Relaxed surfaces of NiCo2Si6 (Immm)

Miller indices refer to the conventional cell with roughly a = 3.8 Å, b = 11.3 Å, c = 5.3 Å. A slab's termination, or an adsorbate's site, needn't be the most stable one. Unless it was free, the lattice is the bulk crystal's, which may come from another functional.

A (031) slab (8 Co, 4 Ni and 24 Si atoms), relaxed in r2SCAN:
36
Lattice="3.7598 0 0 1.8799 9.7941 0 0 0 24.8198" pbc="T T F"
Si 1.877 3.225 7.112
Si 3.757 6.571 7.127
Si 5.636 9.783 7.163
Co 1.877 1.094 7.827
Ni 3.758 4.355 7.786
Co 1.878 7.601 7.826
Si 3.758 8.713 8.531
Si 3.757 2.166 8.58
Si 1.878 5.441 8.573
Si 1.878 1.112 10.096
Si 3.759 4.348 10.116
Si 1.878 7.594 10.091
Co 3.759 2.179 10.89
Co 1.879 5.44 10.881
Ni 3.759 8.705 10.874
Si 3.759 0.019 11.64
Si 1.879 3.273 11.618
Si 3.759 6.508 11.645
Si 3.761 2.16 13.18
Si 1.881 5.465 13.175
Si 3.761 8.7 13.202
Co 0.001 0 13.93
Ni 1.881 3.268 13.946
Co 3.761 6.533 13.938
Si 1.881 1.067 14.724
Si 3.761 4.38 14.729
Si 1.881 7.625 14.704
Si 0.003 0.013 16.24
Si 3.762 6.532 16.247
Si 1.882 3.26 16.289
Co 1.882 1.085 16.993
Co 3.762 4.372 16.993
Ni 1.882 7.618 17.034
Si 3.763 2.19 17.657
Si 1.883 5.402 17.693
Si 3.763 8.748 17.708

A (101) slab (8 Co, 4 Ni and 24 Si atoms), relaxed in r2SCAN:
36
Lattice="6.5274 0 0 -3.2672 5.6509 0 0 0 24.7835" pbc="T T F"
Si 3.288 1.861 7.122
Si -0.035 3.778 7.122
Si 3.24 5.616 7.122
Ni 1.079 1.871 7.788
Co 4.338 3.751 7.804
Co 1.076 5.633 7.804
Si 2.171 3.763 8.528
Si 5.416 1.868 8.554
Si -1.094 5.624 8.554
Si 4.326 0.003 10.081
Si 1.07 1.854 10.095
Si -2.163 3.747 10.081
Co 5.434 1.865 10.866
Ni 2.165 3.753 10.861
Co -1.105 5.638 10.866
Si 3.269 1.851 11.621
Si -0.034 3.756 11.621
Si 3.259 5.648 11.608
Si 5.412 1.883 13.162
Si 2.155 3.736 13.175
Si -1.079 5.628 13.162
Co 3.247 1.868 13.918
Co -0.008 3.746 13.918
Ni 3.249 5.631 13.922
Si 1.084 1.879 14.688
Si 4.355 3.73 14.702
Si 1.049 5.637 14.702
Si 3.265 1.865 16.229
Si -0.02 3.76 16.229
Si 3.243 5.622 16.256
Ni 1.075 1.862 16.996
Co 4.338 3.751 16.98
Co 1.076 5.633 16.98
Si 5.393 1.873 17.662
Si 2.174 3.768 17.662
Si -1.078 5.606 17.662

A (051) slab (10 Co, 5 Ni and 30 Si atoms), relaxed in r2SCAN with the first 17 atoms held:
45
Lattice="3.7598 0 0 1.8799 14.4784 0 0 0 24.7613" pbc="T T F"
Si 1.88 2.226 10.471
Si 3.76 7.837 10.853
Co 3.76 3.434 11.013
Si 1.88 13.478 11.174
Si 1.88 4.665 11.505
Ni 1.88 0.246 11.703
Si 3.76 10.306 11.9
Si 3.76 1.493 12.232
Co 1.88 11.536 12.392
Si 1.88 7.134 12.553
Si 3.76 12.745 12.935
Co 3.76 8.343 13.095
Si 3.76 3.908 13.256
Si 1.88 9.573 13.587
Ni 1.88 5.154 13.785
Si 1.88 0.736 13.982
Si 3.76 6.401 14.314
Si 1.879 3.694 7.163
Ni 3.759 4.996 7.586
Si 3.759 0.52 7.85
Si 1.879 6.257 8.098
Co 1.88 1.751 8.255
Si 3.759 11.846 8.495
Si 3.76 2.975 8.748
Co 1.879 13.001 8.948
Si 1.879 8.533 9.057
Si 3.76 14.241 9.422
Ni 3.76 9.781 9.568
Si 3.759 5.426 9.822
Si 1.88 11.048 10.145
Co 1.88 6.612 10.372
Co 3.76 1.972 14.463
Si 1.88 12.021 14.632
Si 1.88 3.162 15.023
Co 3.76 13.262 15.178
Si 3.76 8.837 15.335
Si 1.88 14.44 15.623
Ni 1.88 10.07 15.895
Si 1.88 5.632 16.092
Si 3.76 11.307 16.302
Co 3.76 6.877 16.523
Si 3.76 2.493 16.666
Si 1.88 8.04 16.976
Co 1.88 3.651 17.229
Si 3.76 4.938 17.631

A (010) slab (6 Co, 3 Ni and 18 Si atoms), relaxed in r2SCAN with the first 9 atoms held:
27
Lattice="3.7598 0 0 0 5.3315 0 0 0 29.1021" pbc="T T F"
Si 0 1.311 12.664
Ni 1.88 2.666 12.664
Si 0 4.02 12.664
Co 0 0 14.544
Si 1.88 1.325 14.571
Si 1.88 4.007 14.571
Si 0 1.341 16.411
Co 1.88 2.666 16.438
Si 0 3.99 16.411
Ni 0 0 6.982
Si 1.88 1.438 6.998
Si 1.88 3.893 6.998
Si 0 1.336 8.88
Si 0 3.995 8.88
Co 1.88 2.666 8.954
Co 0 0 10.77
Si 1.88 1.32 10.766
Si 1.88 4.012 10.766
Ni 0 0 18.331
Si 1.88 1.35 18.309
Si 1.88 3.981 18.309
Co 1.88 2.666 20.146
Si 0 1.332 20.271
Si 0 3.999 20.271
Co 0 0 22.102
Si 1.88 1.393 22.075
Si 1.88 3.939 22.075
